Relaxed structures from a DFT study of Ti on Si's site in TiSi2 (Fddd)

They can include metastable forms and reference structures, such as a clean host or a free molecule. Learned potentials proposed many of the starting structures, and made any amorphous part.

A periodic cell (Si63Ti33), relaxed in PBEsol:
96
Lattice="0 8.1787 -8.4994 0 -8.1787 -8.4994 -9.5211 8.1787 0" pbc="T T T"
Si -1.189 -0.735 -14.876
Ti -1.189 1.944 -14.876
Si -5.942 4.791 -14.874
Ti -8.326 6.127 -14.879
Si -8.316 8.893 -14.883
Si -3.549 3.391 -14.837
Si -0.003 -2.75 -12.77
Si -2.389 -1.334 -12.763
Ti -0.002 0.016 -12.76
Si -0.045 2.8 -12.781
Ti -7.141 4.088 -12.761
Si -7.143 6.847 -12.756
Si -7.138 9.505 -12.752
Si -2.396 1.32 -12.73
Si -4.764 2.747 -12.741
Ti -2.417 4.081 -12.656
Si -4.765 5.415 -12.733
Ti -4.755 8.169 -12.746
Si -1.201 -4.787 -10.658
Ti -1.184 -2.028 -10.661
Si -8.322 4.817 -10.666
Si -3.569 -0.697 -10.635
Si -5.95 0.713 -10.626
Si -1.187 0.719 -10.628
Ti -8.329 2.055 -10.639
Ti -3.57 2.055 -10.613
Si -5.95 3.394 -10.626
Si -1.177 3.392 -10.595
Si -3.578 4.817 -10.586
Ti -5.95 6.146 -10.626
Ti -1.195 6.15 -10.592
Si -8.338 7.476 -10.631
Si -3.562 7.476 -10.621
Si -5.95 8.888 -10.626
Ti -8.336 10.233 -10.643
Si -8.335 12.984 -10.625
Ti -9.483 4.08 -8.596
Si -2.334 -5.379 -8.471
Si -2.365 -2.724 -8.546
Si -0.026 -1.397 -8.488
Si -4.749 -1.345 -8.52
Ti -7.13 -0.006 -8.503
Ti -2.378 0.012 -8.508
Si -9.504 1.32 -8.522
Si -4.757 1.333 -8.491
Si -7.136 2.747 -8.511
Si -2.377 2.754 -8.487
Ti -4.759 4.088 -8.491
Si -7.135 5.414 -8.519
Si -2.376 5.428 -8.482
Si -4.757 6.847 -8.496
Ti -7.144 8.169 -8.506
Ti -2.377 8.194 -8.492
Si -9.514 9.512 -8.507
Si -4.762 9.505 -8.5
Si -7.142 10.926 -8.506
Ti -9.511 12.272 -8.493
Ti -4.758 12.256 -8.502
Si -7.131 13.6 -8.497
Si -9.511 15.023 -8.489
Ti -1.189 -3.505 -6.377
Ti -3.598 -2.045 -6.387
Si -1.189 -0.766 -6.376
Si -5.935 -0.718 -6.384
Si -3.564 0.694 -6.371
Ti -5.961 2.05 -6.375
Ti -1.189 2.013 -6.376
Si -8.351 3.391 -6.415
Si -3.57 3.376 -6.372
Si -5.958 4.791 -6.378
Si -1.189 4.778 -6.376
Ti -8.301 6.134 -6.366
Ti -3.574 6.127 -6.373
Si -5.965 7.46 -6.369
Si -8.336 8.872 -6.382
Si -3.585 8.893 -6.369
Ti -5.939 10.228 -6.378
Si -8.33 11.554 -6.381
Si -2.352 -1.397 -4.265
Si -0.002 2.754 -4.265
Ti -7.142 4.077 -4.25
Ti -2.389 4.093 -4.26
Si -4.769 5.422 -4.255
Si -7.143 9.512 -4.262
Si -0.013 -2.724 -4.207
Ti -0.001 0.012 -4.245
Si -2.386 1.334 -4.246
Si -4.758 2.748 -4.246
Si -7.151 6.834 -4.233
Ti -4.77 8.173 -4.249
Si -1.192 0.719 -2.125
Ti -3.564 2.054 -2.11
Si -5.95 3.386 -2.127
Si -3.565 4.805 -2.128
Ti -5.95 6.139 -2.127
Si -8.331 7.482 -2.117
